Relaxed crystal structures

TiV3O4 (Pm-3m), no spin, relaxed in r2SCAN:
{"group": "Pm-3m", "cell": {"a": 4.185}, "sites": [["Ti", "1a", 0, 0, 0], ["V", "3c", 0, 0.5, 0.5], ["O", "1b", 0.5, 0.5, 0.5], ["O", "3d", 0.5, 0, 0]]}

TiV3F4 (Pm-3m), no spin, relaxed in r2SCAN:
{"group": "Pm-3m", "cell": {"a": 4.494}, "sites": [["Ti", "1a", 0, 0, 0], ["V", "3c", 0, 0.5, 0.5], ["F", "1b", 0.5, 0.5, 0.5], ["F", "3d", 0.5, 0, 0]]}

TiV3C4 (Pm-3m), no spin, relaxed in r2SCAN:
{"group": "Pm-3m", "cell": {"a": 4.188}, "sites": [["Ti", "1a", 0, 0, 0], ["V", "3c", 0, 0.5, 0.5], ["C", "1b", 0.5, 0.5, 0.5], ["C", "3d", 0.5, 0, 0]]}

TiV3N4 (Pm-3m), no spin, relaxed in r2SCAN:
{"group": "Pm-3m", "cell": {"a": 4.134}, "sites": [["Ti", "1a", 0, 0, 0], ["V", "3c", 0, 0.5, 0.5], ["N", "1b", 0.5, 0.5, 0.5], ["N", "3d", 0.5, 0, 0]]}
